Relaxed crystal structures

SrCeO3 (R3c), relaxed in r2SCAN:
{"group": "R3c", "cell": {"a": 6.102, "c": 15.141}, "sites": [["Sr", "6a", 0, 0, 0], ["Ce", "6a", 0, 0, 0.2289], ["O", "18b", 0.0777, 0.3524, 0.3]]}
